Relaxed structures from a DFT study of these cases, among others:
- the etch reaction ZrF4(s) + 2 HCl(g) → ZrF2Cl2(g) + 2 HF(g) of bulk ZrF4 (C2/c)
- the reaction ZrCl* + F* + SiCl4(g) → ZrCl2* + SiFCl3(g) at a top Zr atom (originally bonded to 6 F) on β-ZrF4(100)
- the reaction Zr* + 4 F* + 2 SiCl4(g) → Zr vacancy + ZrF2Cl2(g) + 2 SiFCl3(g) at a top Zr atom (originally bonded to 6 F) on β-ZrF4(100)
- a top Zr atom (originally bonded to 6 F) carrying 1 Cl (the surface has 1 F fewer) on β-ZrF4(100)
- a top Zr atom (originally bonded to 6 F) carrying 2 Cl (the surface has 2 F fewer) on β-ZrF4(100)
- the reaction Zr* + 4 F* + 2 HCl(g) → Zr vacancy + ZrF2Cl2(g) + 2 HF(g) at a top Zr atom (originally bonded to 6 F) on β-ZrF4(100)
- the reaction ZrCl* + F* + HCl(g) → ZrCl2* + HF(g) at a top Zr atom (originally bonded to 6 F) on β-ZrF4(100)
- the reaction ZrCl2* + 2 F* → Zr vacancy + ZrF2Cl2(g) at a top Zr atom (originally bonded to 6 F) on β-ZrF4(100)

They can include metastable forms and reference structures, such as a clean host or a free molecule. Learned potentials proposed many of the starting structures, and made any amorphous part.

A slab (Cl2F126Zr32), relaxed in r2SCAN+rVV10 with the first 54 atoms held:
160
Lattice="12.5928 0 0 3.1541 12.1914 0 0 0 32.5" pbc="T T F"
F 8.293 0.229 6.013
F 3.203 1.425 6
F 3.574 6.325 6.014
F 11.076 7.521 6
F 10.513 4.226 6.604
F 6.764 6.041 6.618
F 5.794 10.322 6.604
F 14.638 12.137 6.618
F 1.495 4.386 6.896
F 9.369 10.482 6.896
F 5.878 0.895 7.079
F 13.751 6.991 7.079
F 4.005 3.724 7.285
F 11.879 9.819 7.285
Zr 4.113 1.719 7.613
Zr 2.83 5.574 7.57
Zr 11.987 7.815 7.613
Zr 10.704 11.67 7.57
F 10.845 2.102 8.087
F 6.126 8.197 8.088
F 8.74 5.354 8.188
F 4.021 11.45 8.188
F 11.486 5.972 8.32
F 6.767 12.068 8.32
F 4.787 5.819 8.4
F 12.66 11.915 8.4
Zr 11.532 0.152 8.48
Zr 10.416 4.125 8.471
Zr 6.812 6.248 8.48
Zr 5.697 10.221 8.471
F 7.436 0.999 9.049
F 2.662 2.151 9
F 2.717 7.094 9.049
F 10.536 8.247 9.001
F 0.376 1.393 9.327
F 5.309 2.244 9.284
F 8.855 3.015 9.265
F 12.305 3.808 9.312
F 6.688 4.335 9.289
F 8.249 7.488 9.327
F 13.182 8.34 9.285
F 4.135 9.111 9.265
F 7.586 9.904 9.312
F 14.561 10.431 9.289
F 2.225 4.56 9.396
F 10.1 10.656 9.396
F 10.72 0.757 10.428
Zr 7.088 2.545 10.386
Zr 1.327 2.974 10.4
F 10.132 5.055 10.414
F 6.001 6.853 10.428
Zr 2.369 8.641 10.386
Zr 9.201 9.069 10.4
F 5.413 11.15 10.414
F 6.205 0.955 11.442
F 14.088 7.038 11.428
F 9.709 7.285 11.442
F 1.831 1.193 11.456
F 8.639 1.646 11.494
F 3.086 3.339 11.504
F 8.027 4.059 11.457
F 13.387 4.634 11.549
F 3.92 7.744 11.495
F 10.953 9.438 11.51
F 13.492 9.58 11.542
F 3.309 10.157 11.456
F 8.667 10.746 11.534
F 12.281 2.458 11.566
F 5.619 3.465 11.562
F 7.569 8.552 11.564
Zr 9.382 5.394 12.339
Zr 4.664 11.485 12.345
F 12.212 0.099 12.375
Zr 10.607 1.468 12.369
F 10.288 3.488 12.383
F 7.493 6.192 12.37
Zr 5.892 7.556 12.365
F 5.576 9.578 12.373
F 5.079 5.678 12.74
F 12.96 11.79 12.741
F 11.385 5.673 12.781
F 6.666 11.776 12.789
F 2.678 5.166 13.145
F 12.476 7.881 13.108
F 10.564 11.268 13.138
F 4.599 1.786 13.174
Zr 4.291 3.812 13.185
Zr 13.396 5.988 13.152
Zr 12.186 9.918 13.175
Zr 8.687 12.084 13.156
F 2.194 7.362 13.931
F 1.488 0.644 13.991
F 6.917 1.269 13.954
F 9.308 1.811 13.991
F 8.614 4.355 14.014
F 9.398 6.776 13.956
F 4.602 7.865 13.985
F 14.092 9.733 14.047
F 8.387 10.122 14.011
F 3.916 10.406 14.003
F 11.802 1.861 14.096
F 2.644 2.835 14.075
F 6.219 3.665 14.062
F 13.07 4.052 14.084
F 7.095 7.965 14.074
F 10.597 8.942 14.108
F 4.881 0.159 15.096
Zr 7.813 2.744 15.116
F 4.154 4.605 15.119
F 12.743 6.337 15.079
Zr 8.859 8.414 15.134
Zr 3.113 8.799 15.103
F 12.077 10.78 15.103
Zr 0.954 2.29 15.17
F 9.553 3.273 16.139
F 4.852 9.251 16.15
F 8.228 0.997 16.216
F 2.599 1.454 16.241
F 6.031 2.201 16.17
F 8.075 6.759 16.2
F 3.48 7.011 16.177
F 13.956 8.313 16.209
F 9.758 10.042 16.237
F 0.197 0.662 16.305
F 1.839 3.877 16.298
F 10.449 7.599 16.281
F 15.233 10.377 16.369
F 12.114 2.998 16.539
F 7.304 4.238 16.499
F 7.454 9.138 16.466
Zr 4.49 1.114 17.044
F 11.447 5.401 17.043
Zr 12.368 7.257 17.033
Zr 11.229 11.271 17.032
Zr 3.311 5.126 17.06
F 6.743 11.447 17.142
F 5.354 5.748 17.22
F 13.293 11.922 17.228
F 4.098 3.206 17.339
F 12 9.342 17.293
F 14.058 6.066 17.43
F 9.379 12.181 17.432
Zr 7.271 5.747 17.887
Zr 15.186 11.688 17.938
Zr 10.705 3.638 17.96
Zr 6.031 9.589 17.962
F 9.192 5.175 18.187
F 4.516 11.116 18.219
F 7.042 7.659 18.464
F 9.296 2.523 18.608
F 4.602 8.513 18.633
F 4.308 1.13 18.908
F 3.423 5.196 18.927
F 12.142 7.254 18.891
F 11.342 11.31 18.901
Cl 12.139 1.589 19.18
F 11.436 4.397 19.522
F 6.787 4.878 19.478
F 6.909 10.157 19.526
Cl 14.454 10.201 19.569

A slab (Cl2F126Zr32), relaxed in r2SCAN+rVV10 with the first 54 atoms held:
160
Lattice="12.5928 0 0 3.1541 12.1914 0 0 0 32.5" pbc="T T F"
F 8.293 0.229 6.013
F 3.203 1.425 6
F 3.574 6.325 6.014
F 11.076 7.521 6
F 10.513 4.226 6.604
F 6.764 6.041 6.618
F 5.794 10.322 6.604
F 14.638 12.137 6.618
F 1.495 4.386 6.896
F 9.369 10.482 6.896
F 5.878 0.895 7.079
F 13.751 6.991 7.079
F 4.005 3.724 7.285
F 11.879 9.819 7.285
Zr 4.113 1.719 7.613
Zr 2.83 5.574 7.57
Zr 11.987 7.815 7.613
Zr 10.704 11.67 7.57
F 10.845 2.102 8.087
F 6.126 8.197 8.088
F 8.74 5.354 8.188
F 4.021 11.45 8.188
F 11.486 5.972 8.32
F 6.767 12.068 8.32
F 4.787 5.819 8.4
F 12.66 11.915 8.4
Zr 11.532 0.152 8.48
Zr 10.416 4.125 8.471
Zr 6.812 6.248 8.48
Zr 5.697 10.221 8.471
F 7.436 0.999 9.049
F 2.662 2.151 9
F 2.717 7.094 9.049
F 10.536 8.247 9.001
F 0.376 1.393 9.327
F 5.309 2.244 9.284
F 8.855 3.015 9.265
F 12.305 3.808 9.312
F 6.688 4.335 9.289
F 8.249 7.488 9.327
F 13.182 8.34 9.285
F 4.135 9.111 9.265
F 7.586 9.904 9.312
F 14.561 10.431 9.289
F 2.225 4.56 9.396
F 10.1 10.656 9.396
F 10.72 0.757 10.428
Zr 7.088 2.545 10.386
Zr 1.327 2.974 10.4
F 10.132 5.055 10.414
F 6.001 6.853 10.428
Zr 2.369 8.641 10.386
Zr 9.201 9.069 10.4
F 5.413 11.15 10.414
F 6.212 0.95 11.434
F 1.832 1.196 11.44
F 8.635 1.646 11.51
F 12.27 2.468 11.535
F 3.091 3.34 11.501
F 5.62 3.483 11.542
F 8.026 4.053 11.476
F 13.4 4.659 11.537
F 14.084 7.069 11.467
F 9.706 7.281 11.452
F 3.926 7.731 11.477
F 10.965 9.424 11.495
F 3.313 10.136 11.467
F 8.666 10.735 11.536
F 7.567 8.551 11.57
F 13.493 9.581 11.558
F 12.212 0.089 12.332
Zr 4.661 11.487 12.339
Zr 10.609 1.465 12.361
F 10.286 3.489 12.382
Zr 9.386 5.389 12.35
F 7.499 6.192 12.379
Zr 5.886 7.565 12.371
F 5.578 9.586 12.383
F 5.11 5.686 12.757
F 11.392 5.684 12.793
F 6.671 11.78 12.76
F 12.96 11.794 12.784
F 4.618 1.79 13.138
F 2.71 5.2 13.114
F 10.557 11.258 13.116
Zr 8.677 12.077 13.147
Zr 4.305 3.824 13.164
Zr 13.411 5.993 13.18
F 12.482 7.882 13.191
Zr 12.175 9.907 13.175
F 1.521 0.68 13.933
F 6.929 1.244 13.955
F 9.338 1.823 14.037
F 11.838 1.881 13.992
F 6.229 3.627 14.05
F 13.129 4.053 13.992
F 9.376 6.737 13.977
F 2.165 7.347 14.039
F 4.554 7.899 13.958
F 10.521 8.914 14.043
F 3.915 10.453 14.025
F 2.701 2.856 14.073
F 8.655 4.312 14.071
F 7.084 7.958 14.096
F 14.107 9.758 14.076
F 8.363 10.142 14.052
F 4.859 0.201 15.074
Zr 0.982 2.321 15.117
Zr 7.797 2.702 15.115
F 4.182 4.649 15.098
Zr 8.851 8.398 15.148
F 12.002 10.657 15.095
F 12.729 6.25 15.158
Zr 3.113 8.857 15.158
F 12.687 0.698 16.095
F 4.932 9.245 16.08
F 8.255 0.895 16.198
F 2.575 1.446 16.211
F 6.084 2.168 16.218
F 12.011 3.14 16.192
F 8.138 6.754 16.242
F 3.509 7.067 16.22
F 13.915 8.373 16.249
F 1.841 3.92 16.25
F 10.527 7.467 16.251
F 9.76 9.937 16.272
F 9.426 3.137 16.392
F 7.261 4.279 16.413
F 7.454 9.118 16.508
F 2.78 10.358 16.549
Zr 4.474 1.104 17.031
Zr 3.339 5.134 17.036
Zr 12.412 7.25 17.086
Zr 11.223 11.205 17.055
F 13.305 11.444 17.128
F 6.716 11.455 17.102
F 5.371 5.73 17.238
F 4.101 3.188 17.266
F 14.136 6.108 17.442
F 11.893 9.259 17.423
F 9.344 12.119 17.385
F 11.671 5.28 17.467
F 10.548 1.445 17.92
Zr 10.82 3.48 17.902
Zr 7.298 5.72 17.875
Zr 5.951 9.645 17.942
Zr 15.155 12.014 17.889
F 9.211 4.994 18.104
F 4.471 11.242 18.17
F 6.934 7.606 18.451
F 4.49 8.618 18.612
Cl 13.085 2.086 18.709
F 4.325 1.125 18.897
F 3.446 5.118 18.906
F 11.348 11.443 18.912
F 12.288 7.269 18.962
F 6.866 4.785 19.448
F 6.91 10.133 19.488
F 10.596 3.534 19.762
Cl 14.568 11.2 19.983

A slab (Cl2F126Zr32), relaxed in r2SCAN+rVV10 with the first 54 atoms held:
160
Lattice="12.5928 0 0 3.1541 12.1914 0 0 0 32.5" pbc="T T F"
F 8.293 0.229 6.013
F 3.203 1.425 6
F 3.574 6.325 6.014
F 11.076 7.521 6
F 10.513 4.226 6.604
F 6.764 6.041 6.618
F 5.794 10.322 6.604
F 14.638 12.137 6.618
F 1.495 4.386 6.896
F 9.369 10.482 6.896
F 5.878 0.895 7.079
F 13.751 6.991 7.079
F 4.005 3.724 7.285
F 11.879 9.819 7.285
Zr 4.113 1.719 7.613
Zr 2.83 5.574 7.57
Zr 11.987 7.815 7.613
Zr 10.704 11.67 7.57
F 10.845 2.102 8.087
F 6.126 8.197 8.088
F 8.74 5.354 8.188
F 4.021 11.45 8.188
F 11.486 5.972 8.32
F 6.767 12.068 8.32
F 4.787 5.819 8.4
F 12.66 11.915 8.4
Zr 11.532 0.152 8.48
Zr 10.416 4.125 8.471
Zr 6.812 6.248 8.48
Zr 5.697 10.221 8.471
F 7.436 0.999 9.049
F 2.662 2.151 9
F 2.717 7.094 9.049
F 10.536 8.247 9.001
F 0.376 1.393 9.327
F 5.309 2.244 9.284
F 8.855 3.015 9.265
F 12.305 3.808 9.312
F 6.688 4.335 9.289
F 8.249 7.488 9.327
F 13.182 8.34 9.285
F 4.135 9.111 9.265
F 7.586 9.904 9.312
F 14.561 10.431 9.289
F 2.225 4.56 9.396
F 10.1 10.656 9.396
F 10.72 0.757 10.428
Zr 7.088 2.545 10.386
Zr 1.327 2.974 10.4
F 10.132 5.055 10.414
F 6.001 6.853 10.428
Zr 2.369 8.641 10.386
Zr 9.201 9.069 10.4
F 5.413 11.15 10.414
F 6.212 0.95 11.434
F 1.832 1.196 11.44
F 8.634 1.645 11.51
F 12.27 2.468 11.535
F 3.091 3.341 11.501
F 5.62 3.483 11.542
F 8.026 4.052 11.476
F 13.4 4.659 11.537
F 14.084 7.07 11.468
F 9.706 7.281 11.452
F 3.926 7.731 11.477
F 10.966 9.424 11.494
F 3.313 10.136 11.467
F 8.666 10.735 11.535
F 7.567 8.551 11.57
F 13.493 9.581 11.558
F 12.212 0.089 12.333
Zr 4.661 11.487 12.339
Zr 10.609 1.465 12.361
F 10.286 3.489 12.383
Zr 9.386 5.389 12.35
F 7.499 6.192 12.379
Zr 5.886 7.564 12.371
F 5.578 9.586 12.384
F 5.111 5.686 12.757
F 11.392 5.684 12.793
F 6.671 11.78 12.76
F 12.96 11.793 12.783
F 4.618 1.79 13.137
F 2.71 5.199 13.114
F 10.557 11.259 13.116
Zr 8.677 12.077 13.146
Zr 4.305 3.824 13.164
Zr 13.412 5.993 13.18
F 12.483 7.882 13.192
Zr 12.175 9.907 13.174
F 1.521 0.679 13.934
F 6.928 1.245 13.956
F 9.338 1.822 14.036
F 11.838 1.882 13.992
F 13.128 4.053 13.991
F 9.376 6.736 13.977
F 2.165 7.347 14.04
F 4.555 7.898 13.958
F 10.52 8.914 14.041
F 3.915 10.451 14.026
F 2.701 2.856 14.073
F 6.228 3.628 14.051
F 8.654 4.312 14.071
F 7.085 7.957 14.096
F 14.106 9.757 14.076
F 8.363 10.142 14.051
F 4.858 0.201 15.072
Zr 0.982 2.321 15.117
Zr 7.797 2.702 15.116
F 4.183 4.648 15.098
Zr 8.852 8.398 15.147
F 12.001 10.657 15.095
F 12.731 6.249 15.158
Zr 3.113 8.856 15.158
F 12.686 0.699 16.095
F 4.932 9.243 16.082
F 8.255 0.895 16.199
F 2.573 1.446 16.211
F 6.084 2.167 16.219
F 12.011 3.141 16.192
F 8.141 6.753 16.242
F 3.512 7.065 16.22
F 10.53 7.467 16.25
F 13.916 8.372 16.249
F 1.842 3.92 16.25
F 9.761 9.936 16.272
F 9.427 3.137 16.391
F 7.261 4.277 16.417
F 7.455 9.117 16.507
F 2.78 10.358 16.548
Zr 4.471 1.101 17.029
Zr 3.34 5.133 17.037
Zr 12.413 7.249 17.086
Zr 11.223 11.204 17.055
F 13.305 11.443 17.128
F 6.713 11.453 17.094
F 5.373 5.728 17.242
F 4.102 3.186 17.267
F 14.138 6.108 17.443
F 11.893 9.258 17.423
F 9.343 12.118 17.385
F 11.674 5.279 17.47
F 10.546 1.445 17.918
Zr 10.82 3.479 17.902
Zr 7.301 5.723 17.876
Zr 5.952 9.646 17.942
Zr 15.154 12.014 17.888
F 9.214 4.995 18.101
F 4.47 11.242 18.17
F 6.934 7.608 18.449
F 4.492 8.621 18.617
Cl 13.082 2.087 18.711
F 4.313 1.117 18.893
F 3.447 5.115 18.907
F 11.346 11.441 18.913
F 12.289 7.27 18.962
F 6.881 4.801 19.459
F 6.915 10.14 19.483
F 10.589 3.527 19.762
Cl 14.567 11.203 19.983

A slab (Cl2F126Zr32), relaxed in r2SCAN+rVV10 with the first 54 atoms held:
160
Lattice="12.5928 0 0 3.1541 12.1914 0 0 0 32.5" pbc="T T F"
F 8.293 0.229 6.013
F 3.203 1.425 6
F 3.574 6.325 6.014
F 11.076 7.521 6
F 10.513 4.226 6.604
F 6.764 6.041 6.618
F 5.794 10.322 6.604
F 14.638 12.137 6.618
F 1.495 4.386 6.896
F 9.369 10.482 6.896
F 5.878 0.895 7.079
F 13.751 6.991 7.079
F 4.005 3.724 7.285
F 11.879 9.819 7.285
Zr 4.113 1.719 7.613
Zr 2.83 5.574 7.57
Zr 11.987 7.815 7.613
Zr 10.704 11.67 7.57
F 10.845 2.102 8.087
F 6.126 8.197 8.088
F 8.74 5.354 8.188
F 4.021 11.45 8.188
F 11.486 5.972 8.32
F 6.767 12.068 8.32
F 4.787 5.819 8.4
F 12.66 11.915 8.4
Zr 11.532 0.152 8.48
Zr 10.416 4.125 8.471
Zr 6.812 6.248 8.48
Zr 5.697 10.221 8.471
F 7.436 0.999 9.049
F 2.662 2.151 9
F 2.717 7.094 9.049
F 10.536 8.247 9.001
F 0.376 1.393 9.327
F 5.309 2.244 9.284
F 8.855 3.015 9.265
F 12.305 3.808 9.312
F 6.688 4.335 9.289
F 8.249 7.488 9.327
F 13.182 8.34 9.285
F 4.135 9.111 9.265
F 7.586 9.904 9.312
F 14.561 10.431 9.289
F 2.225 4.56 9.396
F 10.1 10.656 9.396
F 10.72 0.757 10.428
Zr 7.088 2.545 10.386
Zr 1.327 2.974 10.4
F 10.132 5.055 10.414
F 6.001 6.853 10.428
Zr 2.369 8.641 10.386
Zr 9.201 9.069 10.4
F 5.413 11.15 10.414
F 9.704 7.288 11.449
F 6.211 0.964 11.464
F 1.832 1.193 11.451
F 8.64 1.645 11.491
F 3.106 3.344 11.467
F 5.62 3.482 11.541
F 8.024 4.056 11.47
F 14.091 7.057 11.462
F 3.922 7.741 11.49
F 10.975 9.436 11.475
F 13.494 9.582 11.539
F 3.306 10.15 11.471
F 12.282 2.455 11.558
F 13.398 4.637 11.557
F 7.56 8.552 11.555
F 8.676 10.736 11.55
Zr 9.384 5.39 12.341
Zr 4.664 11.484 12.344
F 12.211 0.096 12.381
Zr 10.608 1.467 12.368
F 10.293 3.488 12.368
F 7.493 6.194 12.387
Zr 5.887 7.562 12.369
F 5.572 9.584 12.372
F 5.093 5.688 12.758
F 11.391 5.689 12.763
F 6.671 11.785 12.77
F 12.967 11.786 12.754
F 2.695 5.189 13.12
F 10.569 11.276 13.117
F 4.615 1.794 13.18
Zr 4.297 3.814 13.152
Zr 13.398 5.987 13.179
F 12.494 7.888 13.158
Zr 12.177 9.911 13.152
Zr 8.681 12.081 13.177
F 1.499 0.638 13.966
F 6.895 1.23 14.032
F 9.293 1.801 13.983
F 2.61 2.834 13.952
F 6.259 3.647 14.029
F 8.682 4.328 14.048
F 9.387 6.743 13.961
F 2.168 7.327 14.043
F 4.567 7.893 13.984
F 10.521 8.921 13.989
F 14.128 9.739 14.039
F 11.81 1.91 14.065
F 13.073 4.082 14.073
F 7.087 8.017 14.058
F 8.368 10.164 14.055
F 3.957 10.417 14.053
F 4.82 0.192 15.118
Zr 0.993 2.303 15.126
Zr 7.815 2.745 15.126
F 4.164 4.534 15.084
F 12.667 6.311 15.118
Zr 8.868 8.397 15.123
Zr 3.096 8.837 15.137
F 12.049 10.662 15.077
F 2.649 1.464 16.148
F 7.988 6.809 16.137
F 12.728 0.701 16.178
F 8.222 0.965 16.236
F 6.047 2.266 16.233
F 9.59 3.069 16.222
F 1.927 3.877 16.214
F 3.493 7.047 16.237
F 10.483 7.555 16.214
F 13.927 8.361 16.248
F 4.879 9.146 16.223
F 9.811 9.98 16.202
F 12.223 3.122 16.502
F 7.453 4.287 16.457
F 7.525 9.223 16.513
F 2.744 10.388 16.477
Zr 3.37 5.128 17.045
Zr 11.249 11.234 17.028
Zr 4.505 1.158 17.052
F 5.394 5.558 17.11
Zr 12.371 7.256 17.056
F 13.291 11.662 17.096
F 11.32 5.403 17.233
F 6.606 11.505 17.218
F 14.043 6.025 17.347
F 9.337 12.121 17.328
F 4.061 3.179 17.428
F 11.943 9.286 17.412
Zr 10.786 3.556 17.904
Zr 6.079 9.658 17.897
Zr 7.346 5.8 17.951
Zr 15.21 11.895 17.97
F 10.852 1.539 18.199
F 6.165 7.652 18.218
F 9.019 4.394 18.417
F 4.32 10.515 18.392
F 8.66 6.994 18.655
F 4.471 1.081 18.923
F 3.43 5.331 18.907
F 12.28 7.184 18.925
F 11.304 11.444 18.89
Cl 1.055 1.199 18.974
F 6.594 5.028 19.493
F 6.959 9.936 19.529
F 11.6 3.841 19.567
Cl 14.308 10.861 19.856
